Relaxed structures from a DFT study of interstitial Cu at the 30° Shockley partial in Ge (Fd-3m)

They can include metastable forms and reference structures, such as a clean host or a free molecule. Learned potentials proposed many of the starting structures, and made any amorphous part.

The defect in the dipole's cell (CuGe576, charge +1), relaxed in r2SCAN:
577
Lattice="21.4749 -19.7064 0.976 20.3655 19.7064 -0.8394 0 0 16.0607" pbc="T T T"
Ge 12.518 9.419 -0.337
Ge 28.772 10.255 -0.284
Ge 17.226 6.143 -0.164
Ge 26.494 6.964 -0.193
Ge 26.474 9.414 -0.199
Ge 14.857 10.232 -0.216
Ge 14.887 12.702 -0.191
Ge 21.939 2.862 -0.058
Ge 17.278 3.686 -0.097
Ge 24.187 6.146 -0.142
Ge 19.547 6.958 -0.137
Ge 19.528 9.416 -0.15
Ge 21.848 10.233 -0.147
Ge 21.856 12.691 -0.115
Ge 17.226 13.514 -0.125
Ge 24.171 13.512 -0.143
Ge 24.207 15.969 -0.075
Ge 17.286 15.975 -0.045
Ge 19.625 16.807 -0.021
Ge 15.199 0.403 0.07
Ge 22.035 0.407 0.053
Ge 26.883 -2.87 0.244
Ge 12.934 -0.431 0.15
Ge 12.969 -2.902 0.284
Ge 10.749 -6.303 0.458
Ge 31.667 -6.095 0.529
Ge 10.741 -3.897 0.457
Ge 31.67 -3.597 0.474
Ge 8.411 -7.021 0.583
Ge 6.143 -2.897 0.702
Ge 34.044 -2.838 0.882
Ge 6.204 -0.411 0.877
Ge 3.949 0.426 0.976
Ge 41.3 -0.427 1.11
Ge 39.017 0.417 1.169
Ge 4.234 2.884 1.202
Ge 34.283 -0.39 1.335
Ge 6.603 3.684 1.281
Ge 6.649 6.151 1.367
Ge 34.57 3.772 1.491
Ge 34.588 6.211 1.535
Ge 8.999 6.933 1.577
Ge 11.351 10.264 1.641
Ge 32.261 3.014 1.702
Ge 13.714 6.134 1.746
Ge 29.959 7.016 1.666
Ge 29.945 9.454 1.692
Ge 9.6 -0.655 1.792
Ge 11.435 2.808 1.751
Ge 13.755 3.669 1.83
Ge 27.669 6.161 1.804
Ge 16.042 6.957 1.827
Ge 16.032 9.421 1.807
Ge 25.315 10.228 1.818
Ge 25.315 12.677 1.844
Ge 25.532 0.425 1.945
Ge 18.457 2.862 1.935
Ge 25.413 2.88 1.914
Ge 20.768 3.682 1.938
Ge 27.709 3.704 1.853
Ge 20.713 6.138 1.881
Ge 23.026 6.956 1.868
Ge 23.004 9.41 1.857
Ge 18.361 10.235 1.854
Ge 18.379 12.697 1.887
Ge 20.705 13.516 1.902
Ge 30.101 -0.393 1.989
Ge 20.756 15.975 1.978
Ge 23.078 16.805 1.957
Ge 16.284 -0.421 2.131
Ge 23.239 -0.417 2.051
Ge 11.749 0.381 2.131
Ge 18.583 0.408 2.088
Ge 18.769 -16.817 2.191
Ge 21.091 -15.987 2.171
Ge 21.14 -13.528 2.246
Ge 21.058 -3.694 2.205
Ge 16.419 -2.876 2.223
Ge 23.369 -2.871 2.2
Ge 16.53 -12.686 2.304
Ge 23.466 -12.711 2.262
Ge 16.526 -10.236 2.33
Ge 23.48 -10.25 2.293
Ge 18.837 -9.421 2.29
Ge 25.81 -9.439 2.342
Ge 18.81 -6.967 2.277
Ge 25.796 -6.974 2.315
Ge 14.173 -6.165 2.345
Ge 21.123 -6.15 2.264
Ge 14.127 -3.712 2.29
Ge 28.087 -3.702 2.282
Ge 32.251 0.649 2.297
Ge 28.129 -6.166 2.388
Ge 9.582 -3.012 2.432
Ge 30.401 -2.818 2.409
Ge 30.498 -10.288 2.505
Ge 11.898 -9.459 2.454
Ge 11.882 -7.021 2.478
Ge 32.852 -6.956 2.569
Ge 7.257 -6.218 2.611
Ge 7.278 -3.78 2.655
Ge 35.199 -6.169 2.782
Ge 7.579 0.373 2.801
Ge 35.247 -3.702 2.868
Ge 37.615 -2.897 2.948
Ge 2.833 -0.428 2.977
Ge 0.55 0.415 3.038
Ge 37.903 -0.439 3.17
Ge 35.647 0.4 3.265
Ge 7.802 2.821 3.27
Ge 35.704 2.886 3.444
Ge 10.178 6.076 3.622
Ge 33.435 7.016 3.564
Ge 10.173 3.58 3.684
Ge 31.114 3.898 3.686
Ge 31.096 6.304 3.686
Ge 12.513 6.935 3.725
Ge 12.519 9.419 3.679
Ge 28.79 10.237 3.732
Ge 26.505 6.97 3.82
Ge 26.479 9.421 3.814
Ge 14.855 10.238 3.802
Ge 14.879 12.71 3.831
Ge 28.912 0.481 3.94
Ge 14.949 2.852 3.882
Ge 28.867 2.949 3.886
Ge 17.271 3.678 3.921
Ge 24.249 3.685 3.926
Ge 17.219 6.138 3.852
Ge 24.199 6.141 3.873
Ge 19.541 6.956 3.88
Ge 19.527 9.415 3.864
Ge 21.847 10.234 3.867
Ge 21.862 12.693 3.897
Ge 17.218 13.516 3.898
Ge 24.18 13.513 3.869
Ge 24.227 15.972 3.934
Ge 26.591 -0.382 4.024
Ge 21.946 2.864 3.956
Ge 17.272 15.977 3.982
Ge 19.609 16.806 4.001
Ge 19.791 -0.414 4.085
Ge 15.073 0.4 4.119
Ge 22.088 0.411 4.06
Ge 22.222 -16.819 4.171
Ge 17.64 -15.98 4.223
Ge 24.562 -15.99 4.194
Ge 17.591 -3.696 4.231
Ge 19.893 -2.869 4.203
Ge 26.799 -2.91 4.208
Ge 12.766 -0.457 4.229
Ge 17.673 -13.523 4.291
Ge 24.62 -13.529 4.273
Ge 19.989 -12.704 4.263
Ge 26.961 -12.72 4.34
Ge 19.992 -10.246 4.295
Ge 15.37 -9.421 4.348
Ge 22.312 -9.432 4.298
Ge 15.345 -6.971 4.34
Ge 22.285 -6.974 4.283
Ge 24.611 -6.17 4.31
Ge 17.651 -6.15 4.286
Ge 24.484 -3.713 4.263
Ge 12.971 -2.904 4.307
Ge 13.07 -10.261 4.43
Ge 26.986 -10.25 4.364
Ge 29.352 -6.964 4.414
Ge 29.329 -9.447 4.483
Ge 10.701 -6.174 4.483
Ge 31.684 -6.102 4.537
Ge 10.683 -3.711 4.49
Ge 31.699 -3.606 4.479
Ge 8.408 -7.022 4.6
Ge 6.186 -2.927 4.707
Ge 6.402 -0.46 4.823
Ge 32.356 0.665 4.849
Ge 34.089 -2.862 4.878
Ge 4.1 0.405 4.94
Cu 28.552 -1.59 5.215
Ge 34.466 -0.43 5.249
Ge 41.23 -0.428 5.171
Ge 38.945 0.415 5.245
Ge 4.256 2.875 5.206
Ge 6.618 3.675 5.276
Ge 6.659 6.146 5.371
Ge 34.595 3.779 5.474
Ge 34.595 6.216 5.546
Ge 32.297 2.999 5.596
Ge 9.005 6.933 5.588
Ge 29.956 7.019 5.737
Ge 29.944 9.456 5.736
Ge 11.349 10.265 5.657
Ge 11.404 2.79 5.781
Ge 13.703 6.121 5.766
Ge 27.66 6.17 5.83
Ge 16.035 6.948 5.843
Ge 16.03 9.414 5.82
Ge 25.313 10.224 5.833
Ge 18.461 2.863 5.948
Ge 25.403 2.871 5.947
Ge 13.737 3.65 5.851
Ge 27.69 3.718 5.893
Ge 20.715 6.138 5.893
Ge 23.027 6.955 5.879
Ge 23.003 9.409 5.87
Ge 18.36 10.23 5.868
Ge 18.383 12.691 5.898
Ge 25.309 12.673 5.865
Ge 20.709 13.515 5.913
Ge 30.414 -0.328 6.032
Ge 20.771 3.683 5.953
Ge 20.764 15.973 5.985
Ge 23.089 16.806 5.962
Ge 16.323 -0.422 6.096
Ge 23.214 -0.411 6.108
Ge 18.612 0.409 6.07
Ge 25.506 0.414 6.073
Ge 18.757 -16.818 6.216
Ge 21.082 -15.986 6.194
Ge 21.05 -3.695 6.23
Ge 16.424 -2.878 6.23
Ge 21.134 -13.526 6.265
Ge 16.535 -12.683 6.313
Ge 23.462 -12.706 6.281
Ge 16.527 -10.234 6.345
Ge 23.48 -10.244 6.311
Ge 18.838 -9.42 6.308
Ge 18.809 -6.966 6.298
Ge 25.8 -6.967 6.338
Ge 21.122 -6.151 6.286
Ge 14.133 -3.715 6.311
Ge 23.354 -2.863 6.26
Ge 11.574 0.354 6.254
Ge 11.899 -9.463 6.442
Ge 25.814 -9.434 6.36
Ge 11.887 -7.027 6.441
Ge 14.179 -6.168 6.353
Ge 28.152 -6.189 6.395
Ge 28.117 -3.719 6.392
Ge 30.498 -10.287 6.523
Ge 30.51 -2.835 6.459
Ge 32.846 -6.954 6.594
Ge 7.249 -6.224 6.632
Ge 9.549 -3.001 6.581
Ge 7.255 -3.788 6.703
Ge 35.19 -6.163 6.81
Ge 35.232 -3.693 6.909
Ge 2.901 -0.426 6.933
Ge 7.392 0.411 6.925
Ge 37.592 -2.887 6.976
Ge 0.616 0.416 7.007
Ge 37.746 -0.418 7.238
Ge 9.529 -0.649 7.255
Ge 7.765 2.843 7.304
Ge 35.444 0.451 7.356
Ge 35.66 2.916 7.472
Ge 10.169 6.081 7.642
Ge 33.437 7.013 7.578
Ge 10.155 3.587 7.706
Ge 31.161 3.701 7.692
Ge 31.144 6.165 7.694
Ge 12.507 6.935 7.741
Ge 12.518 9.418 7.694
Ge 28.773 10.254 7.748
Ge 26.491 6.968 7.843
Ge 26.472 9.416 7.832
Ge 14.857 10.232 7.815
Ge 14.887 12.701 7.842
Ge 14.964 2.852 7.894
Ge 28.87 2.907 7.885
Ge 17.278 3.686 7.934
Ge 24.239 3.688 7.948
Ge 17.225 6.144 7.866
Ge 24.187 6.142 7.891
Ge 19.547 6.958 7.894
Ge 19.528 9.416 7.88
Ge 21.847 10.233 7.883
Ge 21.855 12.692 7.915
Ge 17.225 13.515 7.906
Ge 24.17 13.512 7.887
Ge 26.768 -0.419 8.045
Ge 29.075 0.46 7.983
Ge 21.937 2.863 7.976
Ge 17.286 15.976 7.987
Ge 24.207 15.969 7.954
Ge 19.625 16.807 8.009
Ge 19.741 -0.417 8.114
Ge 15.198 0.403 8.1
Ge 22.037 0.409 8.095
Ge 22.237 -16.819 8.178
Ge 17.619 -15.983 8.245
Ge 24.575 -15.992 8.198
Ge 17.58 -3.695 8.25
Ge 19.88 -2.871 8.225
Ge 12.934 -0.431 8.181
Ge 17.663 -13.524 8.31
Ge 24.627 -13.531 8.281
Ge 19.982 -12.705 8.282
Ge 26.968 -12.729 8.35
Ge 19.994 -10.246 8.311
Ge 22.314 -9.429 8.315
Ge 22.296 -6.97 8.299
Ge 17.639 -6.15 8.304
Ge 24.62 -6.155 8.331
Ge 24.558 -3.696 8.27
Ge 12.969 -2.902 8.315
Ge 26.879 -2.87 8.322
Ge 26.988 -10.257 8.379
Ge 13.052 -10.246 8.446
Ge 15.362 -9.429 8.364
Ge 15.333 -6.978 8.358
Ge 29.326 -9.445 8.501
Ge 29.336 -6.959 8.462
Ge 10.748 -6.303 8.489
Ge 10.741 -3.897 8.488
Ge 8.411 -7.022 8.613
Ge 31.675 -6.114 8.569
Ge 31.704 -3.622 8.568
Ge 6.143 -2.897 8.731
Ge 34.067 -2.834 8.925
Ge 6.204 -0.411 8.907
Ge 3.948 0.426 9.006
Ge 41.297 -0.427 9.14
Ge 39.013 0.417 9.201
Ge 4.234 2.884 9.233
Ge 6.603 3.684 9.312
Ge 34.27 -0.384 9.38
Ge 6.649 6.151 9.398
Ge 34.568 3.769 9.525
Ge 34.587 6.208 9.568
Ge 8.999 6.934 9.609
Ge 32.263 2.999 9.748
Ge 29.96 7.012 9.699
Ge 29.945 9.451 9.723
Ge 11.352 10.258 9.675
Ge 9.599 -0.655 9.822
Ge 11.435 2.808 9.781
Ge 13.714 6.134 9.776
Ge 27.667 6.161 9.836
Ge 16.032 9.42 9.837
Ge 25.314 10.229 9.849
Ge 13.755 3.669 9.86
Ge 27.707 3.708 9.899
Ge 20.712 6.138 9.912
Ge 16.042 6.957 9.857
Ge 23.025 6.956 9.899
Ge 23.003 9.41 9.887
Ge 18.361 10.236 9.884
Ge 18.379 12.697 9.917
Ge 25.315 12.678 9.875
Ge 20.705 13.517 9.933
Ge 25.551 0.411 10.037
Ge 18.456 2.862 9.966
Ge 25.416 2.868 9.951
Ge 20.767 3.683 9.972
Ge 20.756 15.975 10.009
Ge 23.078 16.805 9.987
Ge 23.25 -0.419 10.086
Ge 30.099 -0.395 10.068
Ge 18.583 0.408 10.119
Ge 18.768 -16.817 10.222
Ge 21.09 -15.987 10.201
Ge 21.062 -3.693 10.24
Ge 16.284 -0.421 10.162
Ge 11.748 0.381 10.161
Ge 21.139 -13.529 10.276
Ge 16.529 -12.687 10.335
Ge 23.466 -12.712 10.293
Ge 23.48 -10.25 10.325
Ge 18.837 -9.421 10.321
Ge 18.812 -6.967 10.308
Ge 21.125 -6.149 10.297
Ge 14.126 -3.712 10.321
Ge 16.418 -2.876 10.255
Ge 23.373 -2.872 10.251
Ge 16.526 -10.237 10.361
Ge 25.81 -9.439 10.374
Ge 25.798 -6.975 10.355
Ge 14.173 -6.166 10.375
Ge 28.126 -6.156 10.435
Ge 28.086 -3.691 10.363
Ge 32.249 0.643 10.389
Ge 30.497 -10.286 10.541
Ge 11.898 -9.46 10.485
Ge 11.882 -7.022 10.509
Ge 9.582 -3.011 10.462
Ge 30.402 -2.822 10.457
Ge 32.854 -6.963 10.613
Ge 7.256 -6.218 10.64
Ge 7.277 -3.779 10.684
Ge 35.2 -6.17 10.816
Ge 7.579 0.373 10.831
Ge 35.256 -3.703 10.912
Ge 37.62 -2.897 10.982
Ge 2.833 -0.428 11.007
Ge 0.55 0.415 11.068
Ge 37.901 -0.439 11.203
Ge 35.646 0.401 11.301
Ge 7.802 2.821 11.301
Ge 35.704 2.886 11.477
Ge 33.432 7.013 11.595
Ge 10.173 3.58 11.714
Ge 31.101 3.887 11.719
Ge 10.179 6.076 11.653
Ge 31.095 6.294 11.719
Ge 12.52 9.417 11.713
Ge 12.513 6.933 11.757
Ge 26.479 9.421 11.845
Ge 14.856 10.237 11.833
Ge 28.79 10.238 11.761
Ge 14.949 2.853 11.913
Ge 28.872 2.894 11.898
Ge 17.218 6.138 11.883
Ge 24.2 6.141 11.902
Ge 19.54 6.956 11.91
Ge 26.504 6.972 11.851
Ge 19.527 9.415 11.894
Ge 21.846 10.235 11.897
Ge 14.88 12.708 11.863
Ge 21.862 12.694 11.927
Ge 17.219 13.516 11.93
Ge 24.18 13.514 11.9
Ge 28.903 0.424 12.035
Ge 21.948 2.863 11.987
Ge 17.27 3.679 11.952
Ge 24.25 3.685 11.957
Ge 17.275 15.976 12.016
Ge 24.227 15.972 11.964
Ge 19.612 16.806 12.033
Ge 19.792 -0.415 12.114
Ge 26.641 -0.417 12.096
Ge 15.072 0.4 12.149
Ge 22.09 0.409 12.09
Ge 22.222 -16.819 12.201
Ge 24.561 -15.99 12.225
Ge 19.892 -2.87 12.234
Ge 17.64 -15.979 12.255
Ge 17.674 -13.523 12.322
Ge 24.62 -13.529 12.304
Ge 19.989 -12.703 12.294
Ge 19.993 -10.245 12.325
Ge 22.313 -9.429 12.329
Ge 22.291 -6.972 12.314
Ge 17.65 -6.15 12.316
Ge 24.612 -6.158 12.343
Ge 17.59 -3.697 12.261
Ge 24.556 -3.7 12.278
Ge 12.97 -2.904 12.337
Ge 26.87 -2.865 12.318
Ge 12.765 -0.457 12.26
Ge 26.961 -12.72 12.37
Ge 26.987 -10.25 12.395
Ge 15.369 -9.422 12.378
Ge 15.345 -6.973 12.37
Ge 13.069 -10.263 12.46
Ge 29.328 -9.441 12.517
Ge 29.339 -6.958 12.467
Ge 10.7 -6.173 12.513
Ge 10.682 -3.711 12.52
Ge 31.695 -3.606 12.521
Ge 8.408 -7.021 12.629
Ge 31.677 -6.101 12.572
Ge 6.186 -2.927 12.737
Ge 34.084 -2.857 12.911
Ge 6.401 -0.46 12.853
Ge 4.1 0.406 12.97
Ge 32.32 0.638 12.954
Ge 41.233 -0.428 13.201
Ge 4.256 2.875 13.236
Ge 34.457 -0.423 13.281
Ge 38.949 0.415 13.274
Ge 6.617 3.676 13.306
Ge 6.659 6.146 13.402
Ge 34.591 3.779 13.505
Ge 32.296 2.991 13.624
Ge 34.595 6.215 13.576
Ge 9.005 6.932 13.618
Ge 11.348 10.267 13.688
Ge 11.404 2.79 13.812
Ge 13.703 6.121 13.797
Ge 29.953 7.021 13.764
Ge 29.944 9.457 13.765
Ge 30.275 -0.369 13.95
Ge 13.737 3.65 13.881
Ge 27.702 3.71 13.898
Ge 20.715 6.139 13.923
Ge 27.661 6.163 13.856
Ge 16.035 6.948 13.874
Ge 23.027 6.957 13.907
Ge 16.031 9.413 13.851
Ge 23.003 9.41 13.899
Ge 18.361 10.229 13.899
Ge 25.314 10.225 13.864
Ge 18.385 12.69 13.929
Ge 25.31 12.674 13.896
Ge 20.71 13.514 13.944
Ge 18.461 2.863 13.977
Ge 25.412 2.87 13.973
Ge 20.771 3.683 13.981
Ge 20.766 15.973 14.017
Ge 23.09 16.807 13.994
Ge 16.322 -0.422 14.126
Ge 23.219 -0.42 14.133
Ge 18.611 0.409 14.098
Ge 25.507 0.414 14.092
Ge 18.758 -16.818 14.246
Ge 21.082 -15.985 14.224
Ge 21.135 -13.526 14.295
Ge 16.535 -12.683 14.343
Ge 23.462 -12.705 14.311
Ge 23.481 -10.244 14.34
Ge 18.838 -9.419 14.338
Ge 18.809 -6.966 14.327
Ge 21.121 -6.149 14.314
Ge 14.133 -3.715 14.341
Ge 21.059 -3.694 14.255
Ge 28.107 -3.67 14.35
Ge 16.424 -2.878 14.26
Ge 23.368 -2.873 14.26
Ge 11.574 0.354 14.284
Ge 16.527 -10.234 14.375
Ge 25.813 -9.431 14.389
Ge 25.807 -6.966 14.364
Ge 14.179 -6.168 14.382
Ge 28.139 -6.141 14.438
Ge 30.438 -2.804 14.438
Ge 11.898 -9.463 14.471
Ge 11.887 -7.027 14.471
Ge 30.498 -10.288 14.552
Ge 32.843 -6.952 14.624
Ge 9.549 -3.001 14.611
Ge 7.249 -6.224 14.662
Ge 7.255 -3.788 14.733
Ge 35.188 -6.163 14.84
Ge 35.23 -3.693 14.937
Ge 37.591 -2.888 15.006
Ge 2.903 -0.426 14.964
Ge 0.618 0.416 15.037
Ge 7.392 0.411 14.956
Ge 9.529 -0.649 15.286
Ge 37.753 -0.419 15.267
Ge 7.765 2.844 15.335
Ge 35.455 0.45 15.377
Ge 35.661 2.916 15.499
Ge 33.436 7.015 15.607
Ge 10.155 3.587 15.736
Ge 31.157 3.711 15.708
Ge 10.17 6.08 15.671
Ge 31.141 6.172 15.721
Ge 12.507 6.935 15.772
Ge 14.964 2.851 15.925
Ge 28.872 2.9 15.898
Ge 29.074 0.454 15.959
Ge 24.239 3.693 15.967
Ge 19.738 -0.417 16.142
Ge 26.772 -0.418 16.054
Ge 22.238 -16.819 16.209
Ge 24.576 -15.992 16.229
Ge 19.883 -2.872 16.247
Ge 17.62 -15.982 16.275
Ge 17.664 -13.524 16.339
Ge 24.627 -13.53 16.311
Ge 19.983 -12.705 16.311
Ge 19.994 -10.246 16.34
Ge 22.314 -9.428 16.344
Ge 22.295 -6.969 16.327
Ge 17.639 -6.15 16.333
Ge 17.581 -3.695 16.278
Ge 24.562 -3.695 16.282
Ge 26.968 -12.727 16.38
Ge 26.988 -10.255 16.407
Ge 15.363 -9.428 16.394
Ge 15.333 -6.978 16.388
Ge 24.618 -6.155 16.352
Ge 13.052 -10.245 16.476
Ge 29.327 -9.443 16.528
Ge 29.335 -6.96 16.473
